Relaxed point defects in Cu13Ge2 (P-1)

Each is one defect in a periodic cell, named by the atoms that it adds and removes. Nearby atoms may have rearranged, and its site needn't be the most stable one. Unless it was free, the lattice is the bulk crystal's, which may come from another functional.

One Cu vacancy (Cu77Ge12), relaxed in r2SCAN:
89
Lattice="-0.946 -8.4856 -6.4051 8.7112 -6.3716 0.0191 1.4206 -1.9168 12.8556" pbc="T T T"
Cu 2.665 -10.634 -5.178
Cu 1.243 -8.488 -5.18
Ge 7.723 -14.901 -4.048
Cu 4.922 -10.616 -3.856
Ge 3.43 -8.577 -3.896
Cu 6.388 -12.715 -3.834
Cu 1.219 -8.449 -2.565
Cu 7.112 -10.581 -2.534
Cu 2.676 -10.539 -2.524
Cu 5.659 -8.487 -2.549
Ge -0.108 -6.251 -2.483
Cu 7.742 -14.769 -1.285
Cu 7.889 -8.482 -1.264
Cu 3.455 -8.443 -1.26
Cu 6.35 -12.654 -1.221
Cu 4.928 -10.51 -1.206
Cu 2.069 -6.32 -1.229
Cu 0.653 -4.174 -1.216
Cu 8.547 -12.665 0.044
Cu 2.685 -10.505 0.043
Cu 7.121 -10.536 0.032
Cu 5.701 -8.458 0.012
Cu 1.259 -8.424 0.014
Cu 4.281 -6.336 0.019
Cu 2.845 -4.205 0.024
Cu 1.404 -2.101 -0.01
Cu 7.888 -8.485 1.239
Cu 7.74 -14.792 1.268
Cu 6.321 -12.637 1.284
Cu 4.928 -10.52 1.312
Cu 3.45 -8.455 1.258
Cu 6.481 -6.351 1.26
Cu 2.037 -6.311 1.269
Cu 0.649 -4.179 1.295
Cu 5.095 -4.228 1.295
Ge 4.056 -12.683 2.546
Ge 4.203 -6.386 2.529
Cu 1.429 -2.075 2.536
Ge 8.495 -12.733 2.55
Cu 2.728 -10.479 2.612
Cu 7.168 -10.519 2.603
Cu 1.268 -8.415 2.588
Cu 5.715 -8.42 2.568
Cu 2.891 -4.172 2.577
Cu 7.756 -14.699 3.933
Cu 6.294 -12.602 3.893
Ge 4.983 -10.388 3.941
Cu 3.471 -8.354 3.902
Cu 7.918 -8.359 3.881
Cu 2.017 -6.255 3.867
Cu 6.458 -6.294 3.857
Ge 5.13 -4.091 3.924
Ge 0.69 -4.041 3.919
Cu 8.537 -12.595 5.174
Cu 4.091 -12.546 5.175
Cu 7.148 -10.463 5.201
Cu 2.705 -10.423 5.209
Cu 1.298 -8.289 5.231
Cu 5.736 -8.319 5.212
Cu 4.258 -6.254 5.158
Cu 2.864 -4.137 5.186
Cu 1.446 -1.982 5.201
Cu 6.341 -12.569 6.446
Cu 6.501 -6.269 6.426
Cu 2.064 -6.238 6.438
Cu 0.638 -4.109 6.425
Cu 5.066 -4.144 6.437
Cu 7.781 -14.673 6.48
Cu 4.905 -10.438 6.451
Cu 3.485 -8.315 6.457
Cu 7.926 -8.35 6.456
Cu 8.533 -12.6 7.686
Cu 7.116 -10.454 7.699
Cu 1.297 -8.292 7.734
Cu 5.731 -8.331 7.73
Cu 4.258 -6.264 7.675
Cu 2.836 -4.12 7.691
Cu 1.443 -2.005 7.755
Ge 9.293 -10.523 8.953
Cu 3.527 -8.287 9.019
Cu 7.966 -8.325 9.034
Cu 2.074 -6.193 9.004
Cu 6.509 -6.235 8.994
Cu 4.264 -6.158 10.326
Cu 2.798 -4.059 10.303
Ge 5.756 -8.197 10.365
Ge 1.463 -1.873 10.518
Cu 7.943 -8.286 11.649
Cu 6.521 -6.14 11.648

One interstitial H atom (Cu39Ge6H), relaxed in r2SCAN with the lattice free:
46
Lattice="3.6331 -2.2646 -6.4573 4.5309 6.2521 -0.0005 5.077 -4.1842 6.4824" pbc="T T T"
Cu 7.372 1.854 -5.226
Cu 4.456 -0.179 -5.127
Ge 3.573 -2.331 -3.939
Cu 6.67 -0.16 -3.862
Cu 9.602 1.875 -3.903
Cu 5.21 1.951 -3.885
Cu 5.798 -2.248 -2.587
Cu 5.917 4.073 -2.584
Ge 8.894 -0.076 -2.509
Ge 4.472 -0.013 -2.513
Cu 7.396 1.97 -2.546
Cu 3.613 -2.179 -1.297
Cu 8.011 -2.228 -1.322
Cu 11.054 -0.176 -1.241
Cu 6.634 -0.11 -1.249
Cu 2.224 -0.049 -1.249
Cu 5.222 2.046 -1.225
Cu 9.626 1.991 -1.222
Cu 7.254 -4.331 0.031
H 8.772 -3.296 0.017
Cu 10.29 -2.26 0.003
Cu 5.832 -2.205 -0.007
Cu 4.417 -0.071 0.005
Cu 8.826 -0.12 0.01
Cu 7.401 2.013 0.02
Cu 3.002 2.062 0.016
Cu 5.964 4.097 -0.012
Cu 4.539 6.229 -0.001
Cu 3.613 -2.188 1.234
Cu 8.01 -2.236 1.278
Cu 11.021 -0.163 1.274
Cu 6.61 -0.093 1.258
Cu 2.2 -0.033 1.259
Cu 5.222 2.036 1.306
Cu 9.63 1.986 1.311
Ge 8.781 -0.19 2.525
Ge 4.362 -0.13 2.522
Cu 7.32 -4.291 2.627
Cu 5.853 -2.179 2.573
Cu 7.448 2.036 2.593
Cu 3.624 -2.093 3.894
Cu 8.058 -2.148 3.919
Cu 6.592 -0.036 3.865
Ge 9.661 2.115 3.966
Cu 5.901 -2.091 5.213
Cu 8.812 -0.061 5.18

One interstitial C atom (CCu65Ge10), relaxed in r2SCAN with the lattice free:
76
Lattice="5.0706 -4.1509 6.4319 8.1217 -2.3364 -6.4818 0.8928 8.5434 6.4708" pbc="T T T"
Ge 8.049 -2.386 -3.965
Cu 6.702 -0.146 -3.86
Cu 10.268 -2.273 -2.638
Ge 4.511 -0.001 -2.538
Ge 8.947 -0.038 -2.525
Cu 9.532 -4.297 -1.278
Cu 8.08 -2.204 -1.334
Cu 2.26 -0.052 -1.281
Cu 6.68 -0.074 -1.27
Cu 5.253 2.076 -1.236
Cu 10.29 -2.217 -0.051
Cu 11.677 -4.389 -0.028
Cu 5.882 -2.176 -0.042
Cu 4.452 -0.051 -0.024
Cu 8.877 -0.081 -0.02
Cu 7.448 2.044 -0.002
Cu 3.04 2.085 0.006
Cu 6.017 4.126 -0.018
Cu 8.076 -2.208 1.192
Cu 6.649 -0.058 1.225
Cu 11.07 -0.08 1.236
Cu 2.222 -0.017 1.237
Cu 8.209 4.104 1.215
Cu 9.533 -4.295 1.257
Cu 12.452 -2.197 1.272
Cu 9.682 2.037 1.268
Cu 5.249 2.072 1.29
Cu 0.84 2.075 1.391
Cu 7.35 -4.245 2.537
Cu 10.303 -2.173 2.541
Cu 5.892 -2.141 2.512
Ge 4.382 -0.094 2.48
Ge 8.818 -0.13 2.493
Cu 10.455 4.129 2.53
Cu 6.021 4.187 2.547
Cu 3.061 2.141 2.594
Cu 7.483 2.086 2.567
Cu 8.097 -2.109 3.846
Cu 6.627 0.014 3.815
Cu 3.615 -2.06 3.856
Cu 12.507 -2.142 3.875
Cu 11.05 -0.037 3.85
Ge 9.709 2.175 3.902
Ge 5.28 2.254 3.92
Cu 8.201 4.224 3.879
Cu 3.767 4.283 3.896
Cu 6.739 6.325 3.859
Cu 4.367 0.129 5.046
Cu 5.948 -2.086 5.115
Cu 8.867 0.012 5.13
Cu 13.288 -0.048 5.127
Cu 11.871 2.073 5.17
Cu 2.986 2.221 5.2
Cu 7.463 2.171 5.175
Cu 6.013 4.307 5.211
Cu 1.57 4.369 5.228
Cu 4.54 6.375 5.159
C 5.139 -0.973 6.435
Cu 6.723 0.106 6.415
Cu 9.646 2.13 6.429
Cu 8.205 4.285 6.444
Cu 2.336 6.418 6.445
Cu 5.2 2.218 6.451
Cu 3.764 4.33 6.463
Cu 0.9 8.53 6.457
Cu 8.868 0.015 7.665
Cu 11.83 2.09 7.683
Cu 7.422 2.188 7.689
Cu 6.005 4.309 7.731
Cu 4.53 6.379 7.68
Cu 6.663 0.113 9.013
Ge 9.583 2.086 8.956
Ge 5.128 2.165 8.986
Cu 3.798 4.367 9.039
Cu 7.373 2.23 10.301
Ge 6.043 4.432 10.354

One interstitial N atom (Cu65Ge10N), relaxed in r2SCAN with the lattice free:
76
Lattice="5.0716 -4.1547 6.4346 8.1218 -2.3399 -6.4842 0.8879 8.5426 6.472" pbc="T T T"
Ge 8.042 -2.369 -3.952
Cu 6.712 -0.169 -3.897
Cu 10.294 -2.291 -2.628
Ge 8.965 -0.092 -2.572
Ge 4.505 -0.012 -2.544
Cu 9.561 -4.311 -1.271
Cu 8.082 -2.246 -1.329
Cu 6.672 -0.117 -1.281
Cu 2.251 -0.021 -1.27
Cu 5.22 2.058 -1.256
Cu 10.326 -2.265 -0.056
Cu 11.752 -4.35 -0.034
Cu 5.885 -2.215 -0.035
Cu 8.892 -0.161 -0.043
Cu 4.442 -0.06 -0.02
Cu 7.355 1.959 -0.004
N 8.947 3.041 -0.026
Cu 8.077 -2.244 1.195
Cu 11.103 -0.154 1.212
Cu 6.633 -0.1 1.23
Cu 2.213 -0.003 1.24
Cu 9.551 -4.312 1.25
Cu 0.802 2.125 1.289
Cu 5.225 2.058 1.28
Cu 8.133 4.156 1.302
Cu 9.726 1.932 1.371
Cu 5.89 -2.155 2.529
Cu 10.316 -2.217 2.509
Ge 8.81 -0.183 2.488
Ge 4.38 -0.108 2.504
Cu 7.358 -4.254 2.552
Cu 7.456 2.045 2.605
Cu 3.042 2.106 2.558
Cu 10.478 4.134 2.561
Cu 5.99 4.171 2.565
Cu 12.488 -2.207 3.821
Cu 11.026 -0.079 3.823
Cu 6.599 -0.022 3.842
Cu 3.64 -2.058 3.885
Cu 8.066 -2.12 3.866
Ge 5.259 2.198 3.923
Ge 9.708 2.162 3.918
Cu 8.196 4.202 3.893
Cu 3.782 4.251 3.866
Cu 6.731 6.316 3.874
Cu 13.24 -0.005 5.012
Cu 4.405 0.037 5.144
Cu 8.833 -0.002 5.118
Cu 1.639 4.266 5.13
Cu 5.88 -2.031 5.2
Cu 7.432 2.124 5.186
Cu 11.863 2.081 5.17
Cu 3.02 2.158 5.181
Cu 6.011 4.278 5.218
Cu 4.548 6.364 5.151
Cu 5.065 -4.114 6.438
Cu 8.071 -2.06 6.43
Cu 6.64 0.024 6.417
Cu 11.042 -0.019 6.406
Cu 9.632 2.116 6.426
Cu 5.212 2.151 6.441
Cu 8.204 4.243 6.449
Cu 2.417 6.463 6.436
Cu 3.802 4.286 6.461
Cu 8.833 -0.011 7.649
Cu 4.395 0.035 7.666
Cu 7.412 2.143 7.68
Cu 11.825 2.109 7.685
Cu 6.011 4.269 7.748
Cu 4.553 6.364 7.688
Ge 5.136 2.106 8.949
Ge 9.585 2.069 8.943
Cu 6.648 0.065 8.973
Cu 3.818 4.346 9.043
Cu 7.388 2.223 10.262
Ge 6.035 4.45 10.379

One interstitial O atom (Cu65Ge10O), relaxed in r2SCAN with the lattice free:
76
Lattice="5.075 -4.1855 6.4779 8.1103 -2.3435 -6.5053 0.8745 8.5396 6.4834" pbc="T T T"
Ge 8.054 -2.39 -3.991
Cu 6.713 -0.154 -3.898
Cu 10.265 -2.312 -2.632
Ge 8.926 -0.088 -2.556
Cu 7.419 1.974 -2.581
Ge 4.509 -0.003 -2.516
Cu 9.556 -4.331 -1.259
Cu 8.074 -2.239 -1.347
Cu 6.674 -0.103 -1.27
Cu 2.238 -0.045 -1.261
Cu 8.145 4.052 -1.282
Cu 9.642 1.933 -1.225
Cu 5.243 2.059 -1.241
Cu 10.319 -2.272 -0.051
Cu 11.777 -4.378 -0.042
Cu 5.893 -2.214 -0.014
Cu 4.431 -0.08 -0.012
Cu 8.863 -0.121 -0.023
Cu 7.417 2.011 0.018
Cu 2.99 2.068 0.007
Cu 5.986 4.111 -0.016
Cu 12.489 -2.328 1.21
Cu 8.107 -2.182 1.156
Cu 11.045 -0.159 1.236
Cu 6.631 -0.084 1.238
Cu 8.177 4.07 1.233
Cu 9.593 -4.312 1.253
Cu 2.196 -0.017 1.255
Cu 5.216 2.014 1.28
Cu 9.669 1.989 1.292
Cu 0.785 2.105 1.275
Ge 4.784 5.987 2.433
Cu 5.839 -2.113 2.549
Ge 8.809 -0.169 2.515
Ge 4.348 -0.117 2.514
Cu 7.372 -3.949 2.569
Cu 10.306 -2.239 2.554
Cu 7.487 2.001 2.576
Cu 3.008 2.113 2.586
Cu 6.052 3.997 2.581
Cu 10.424 4.098 2.557
Cu 3.614 -2.076 3.909
Cu 8.082 -2.073 3.946
Cu 11.023 -0.098 3.867
Cu 6.585 -0.034 3.868
Ge 9.69 2.131 3.924
Cu 3.76 4.199 3.915
Cu 8.196 4.193 3.889
Cu 6.721 6.301 3.893
Ge 5.225 2.13 3.962
Cu 2.183 6.255 4.108
Cu 7.426 2.102 5.137
Cu 5.883 -2.083 5.209
Cu 4.386 0 5.172
Cu 8.831 -0.032 5.185
Cu 11.872 2.032 5.161
Cu 2.977 2.145 5.218
Cu 6.002 4.249 5.241
Cu 4.533 6.328 5.214
Cu 6.611 -0.045 6.429
Cu 9.648 2.073 6.427
Cu 5.14 2.131 6.459
Cu 8.203 4.245 6.451
Cu 3.739 4.283 6.478
Cu 2.315 6.38 6.53
Cu 7.289 2.043 7.528
Cu 8.82 -0.08 7.701
Cu 11.892 2.092 7.658
Cu 4.499 6.35 7.724
Cu 5.971 4.279 7.752
Cu 6.612 0.023 9.031
Ge 5.087 2.102 9.008
O 8.275 2.686 9.071
Cu 3.77 4.33 9.059
Ge 5.977 4.414 10.397
Cu 5.968 4.328 12.925

One interstitial He atom (Cu65Ge10He), relaxed in r2SCAN with the lattice free:
76
Lattice="5.0877 -4.1516 6.4841 8.0868 -2.3542 -6.4958 0.8995 8.5469 6.5209" pbc="T T T"
Ge 7.878 -2.408 -4.09
Cu 6.694 -0.169 -3.89
Cu 9.964 -2.529 -2.977
Cu 7.436 1.953 -2.584
Ge 8.94 -0.094 -2.542
Ge 4.506 -0.02 -2.537
Cu 8.094 -2.243 -1.297
Cu 6.685 -0.12 -1.275
Cu 9.559 -4.322 -1.244
Cu 5.257 2.053 -1.242
Cu 11.749 -4.372 -0.001
Cu 5.877 -2.193 -0.026
Cu 8.898 -0.149 -0.034
Cu 4.465 -0.044 -0.008
Cu 7.433 2.001 -0.012
Cu 3.047 2.09 0.007
Cu 10.246 -2.343 0.172
Cu 2.203 -0.003 1.133
Cu 8.033 -2.232 1.244
Cu 6.643 -0.064 1.25
Cu 9.66 1.947 1.246
Cu 8.179 4.053 1.191
Cu 9.524 -4.362 1.31
Cu 11.089 -0.157 1.264
Cu 0.815 2.12 1.296
Cu 5.258 2.073 1.302
Ge 8.829 -0.161 2.501
Ge 4.362 -0.066 2.533
Cu 10.403 3.963 2.458
Cu 7.344 -4.238 2.583
Cu 10.329 -2.215 2.623
Cu 5.885 -2.122 2.574
Cu 3.028 2.135 2.595
Cu 7.483 2.073 2.597
Cu 1.598 4.239 2.587
Cu 6.042 4.17 2.584
Cu 8.1 -2.109 3.898
Cu 3.634 -2.015 3.91
Cu 11.047 -0.083 3.874
Cu 6.668 -0.011 3.859
Cu 8.236 4.214 3.928
Cu 3.804 4.344 3.887
Cu 6.734 6.303 3.907
Ge 9.701 2.132 3.953
Ge 5.265 2.213 3.954
He 2.979 0.712 4.849
Cu 7.351 -4.195 5.167
Cu 13.257 -0.064 5.152
Cu 8.867 -0.017 5.179
Cu 7.445 2.13 5.219
Cu 11.867 2.069 5.205
Cu 1.547 4.422 5.231
Cu 4.556 6.394 5.208
Cu 5.971 -2.095 5.251
Cu 4.712 -0.075 5.308
Cu 3.067 2.572 5.326
Cu 6.024 4.295 5.262
Cu 2.342 6.427 6.447
Cu 6.761 0.031 6.535
Cu 11.084 -0.044 6.456
Cu 9.623 2.1 6.463
Cu 5.238 2.175 6.497
Cu 8.21 4.253 6.506
Cu 3.826 4.427 6.583
Cu 8.9 0.001 7.743
Cu 11.783 2.076 7.698
Cu 4.431 0.049 7.753
Cu 7.422 2.174 7.754
Cu 6.035 4.317 7.808
Cu 4.555 6.424 7.77
Ge 5.166 2.126 9.016
Ge 9.59 2.09 9.008
Cu 3.841 4.338 9.111
Cu 7.39 2.248 10.362
Ge 6.047 4.457 10.44
Cu 5.976 4.382 12.945
